Relaxed crystal structures

Sr8Bi4OF2 (I4/mmm), relaxed in r2SCAN+rVV10:
{"group": "I4/mmm", "cell": {"a": 4.954, "c": 36.17}, "sites": [["Sr", "4c", 0, 0.5, 0], ["Sr", "4d", 0, 0.5, 0.25], ["Sr", "4e", 0, 0, 0.0823], ["Sr", "4e", 0, 0, 0.34], ["Bi", "4e", 0, 0, 0.1778], ["Bi", "4e", 0, 0, 0.4328], ["O", "2a", 0, 0, 0], ["F", "4e", 0, 0, 0.2711]]}

BiNOF6 (R3), relaxed in r2SCAN+rVV10:
{"group": "R3", "cell": {"a": 7.263, "c": 8.014}, "sites": [["Bi", "3a", 0, 0, 0], ["N", "3a", 0, 0, 0.4499], ["O", "3a", 0, 0, 0.5826], ["F", "9b", 0.1877, 0.2485, 0.1456], ["F", "9b", 0.8125, 0.7555, 0.8507]]}

BiNOF6 (P1), no spin, relaxed in r2SCAN+rVV10:
{"group": "P1", "cell": {"a": 4.886, "b": 4.965, "c": 5.149, "alpha": 95.16, "beta": 97.07, "gamma": 98.97}, "sites": [["Bi", "1a", 0, 0, 0], ["N", "1a", 0.3377, 0.4129, 0.5467], ["O", "1a", 0.5373, 0.5177, 0.5127], ["F", "1a", 0.3639, 0.2181, 0.9297], ["F", "1a", 0.9366, 0.3446, 0.2026], ["F", "1a", 0.2188, 0.9302, 0.3375], ["F", "1a", 0.6489, 0.7761, 0.0721], ["F", "1a", 0.0837, 0.6656, 0.7953], ["F", "1a", 0.7996, 0.0875, 0.6642]]}

Bi4(O2)F10 (P-1), relaxed in r2SCAN+rVV10:
{"group": "P-1", "cell": {"a": 6.81, "b": 7.254, "c": 4.314, "alpha": 89.55, "beta": 88.52, "gamma": 94.29}, "sites": [["Bi", "2i", 0.3595, 0.244, 0.0446], ["Bi", "2i", 0.1398, 0.7404, 0.5618], ["O", "2i", 0.0991, 0.0561, 0.482], ["F", "2i", 0.4775, 0.2248, 0.551], ["F", "2i", 0.9997, 0.7217, 0.0422], ["F", "2i", 0.1672, 0.4229, 0.4221], ["F", "2i", 0.3397, 0.9132, 0.9475], ["F", "2i", 0.3542, 0.5644, 0.9037]]}

BiNOF6 (P-1), no spin, relaxed in r2SCAN+rVV10:
{"group": "P-1", "cell": {"a": 6.624, "b": 7.066, "c": 7.117, "alpha": 95.58, "beta": 63.49, "gamma": 64.91}, "sites": [["Bi", "1a", 0, 0, 0], ["Bi", "1g", 0, 0.5, 0.5], ["N", "2i", 0.3613, 0.3251, 0.8762], ["O", "2i", 0.57, 0.2469, 0.7572], ["F", "2i", 0.1519, 0.7161, 0.059], ["F", "2i", 0.2687, 0.0608, 0.0062], ["F", "2i", 0.2549, 0.8428, 0.6704], ["F", "2i", 0.1056, 0.1829, 0.4577], ["F", "2i", 0.1641, 0.4838, 0.682], ["F", "2i", 0.3466, 0.4045, 0.2191]]}

BiNOF6 (P-1), relaxed in r2SCAN+rVV10:
{"group": "P-1", "cell": {"a": 6.624, "b": 7.066, "c": 7.117, "alpha": 95.58, "beta": 63.49, "gamma": 64.92}, "sites": [["Bi", "1a", 0, 0, 0], ["Bi", "1g", 0, 0.5, 0.5], ["N", "2i", 0.3614, 0.3251, 0.8762], ["O", "2i", 0.57, 0.2469, 0.7571], ["F", "2i", 0.1519, 0.7161, 0.059], ["F", "2i", 0.2687, 0.0608, 0.0063], ["F", "2i", 0.2549, 0.8428, 0.6704], ["F", "2i", 0.1056, 0.1829, 0.4577], ["F", "2i", 0.1641, 0.4838, 0.682], ["F", "2i", 0.3466, 0.4046, 0.2191]]}

Bi2NOF11 (P1), relaxed in r2SCAN+rVV10:
{"group": "P1", "cell": {"a": 5.101, "b": 4.885, "c": 8.788, "alpha": 73.53, "beta": 80.12, "gamma": 82.68}, "sites": [["Bi", "1a", 0.129, 0.043, 0.215], ["Bi", "1a", 0.8994, 0.9047, 0.7986], ["N", "1a", 0.5667, 0.64, 0.4648], ["O", "1a", 0.5234, 0.4222, 0.5219], ["F", "1a", 0.0204, 0.9702, 1.0081], ["F", "1a", 0.2387, 0.0772, 0.4164], ["F", "1a", 0.7773, 0.8628, 0.6013], ["F", "1a", 0.2629, 0.4031, 0.0769], ["F", "1a", 0.781, 0.5385, 0.9397], ["F", "1a", -0.0059, 0.6563, 0.3312], ["F", "1a", 0.0243, 0.2883, 0.6804], ["F", "1a", 0.477, 0.8138, 0.1832], ["F", "1a", 0.5494, 0.1116, 0.8491], ["F", "1a", 0.7621, 0.2145, 0.2641], ["F", "1a", 0.2645, 0.7304, 0.7469]]}

BaBi2OF10 (P-1), relaxed in r2SCAN+rVV10:
{"group": "P-1", "cell": {"a": 4.985, "b": 4.976, "c": 8.587, "alpha": 74.11, "beta": 83.37, "gamma": 82.79}, "sites": [["Ba", "1h", 0.5, 0.5, 0.5], ["O", "1a", 0, 0, 0], ["Bi", "2i", 0.1212, 0.0712, 0.1938], ["F", "2i", 0.2611, 0.0956, 0.4051], ["F", "2i", 0.2568, 0.4373, 0.0842], ["F", "2i", 0.0072, 0.6977, 0.3448], ["F", "2i", 0.4857, 0.8436, 0.1836], ["F", "2i", 0.7662, 0.2559, 0.2692]]}

BaBi2OF10 (P1), no spin, relaxed in r2SCAN+rVV10:
{"group": "P1", "cell": {"a": 4.99, "b": 5.308, "c": 8.191, "alpha": 73.05, "beta": 87.23, "gamma": 88.27}, "sites": [["Ba", "1a", 0.53, 0.43, 0.51], ["O", "1a", 1.0512, 0.0909, 0.9937], ["Bi", "1a", 0.1595, 0.0173, 0.2355], ["Bi", "1a", 0.936, 0.867, 0.8453], ["F", "1a", 0.3245, 0.9479, 0.4697], ["F", "1a", 0.7945, 0.7278, 0.6615], ["F", "1a", 0.3319, 0.3658, 0.1943], ["F", "1a", 1.0428, 0.2018, 0.6526], ["F", "1a", 0.8295, 0.1516, 0.3377], ["F", "1a", 0.5826, 0.0754, 0.8195], ["F", "1a", 1.0162, 0.6477, 0.3531], ["F", "1a", 0.8076, 0.5579, 1.0301], ["F", "1a", 0.5084, 0.833, 0.1979], ["F", "1a", 0.2725, 0.669, 0.8133]]}

BiNOF6 (Pa-3), relaxed in r2SCAN+rVV10:
{"group": "Pa-3", "cell": {"a": 10.016}, "sites": [["Bi", "4a", 0, 0, 0], ["Bi", "4b", 0.5, 0.5, 0.5], ["N", "8c", 0.2168, 0.2168, 0.2168], ["O", "8c", 0.2783, 0.2783, 0.2783], ["F", "24d", 0.0589, 0.6007, 0.3377], ["F", "24d", 0.0604, 0.1206, 0.6481]]}

BiNOF6 (P-1), relaxed in r2SCAN+rVV10:
{"group": "P-1", "cell": {"a": 5.005, "b": 5.296, "c": 9.802, "alpha": 99.95, "beta": 94.14, "gamma": 86.73}, "sites": [["Bi", "1a", 0, 0, 0], ["Bi", "1b", 0, 0, 0.5], ["N", "2i", 0.5164, 0.5182, 0.2152], ["O", "2i", 0.4106, 0.4698, 0.2977], ["F", "2i", 0.3272, 0.2083, 0.0257], ["F", "2i", 0.1805, 0.7422, 0.1069], ["F", "2i", 0.1239, 0.7884, 0.8235], ["F", "2i", 0.205, 0.6814, 0.5377], ["F", "2i", 0.296, 0.0565, 0.384], ["F", "2i", 0.1766, 0.2117, 0.67]]}
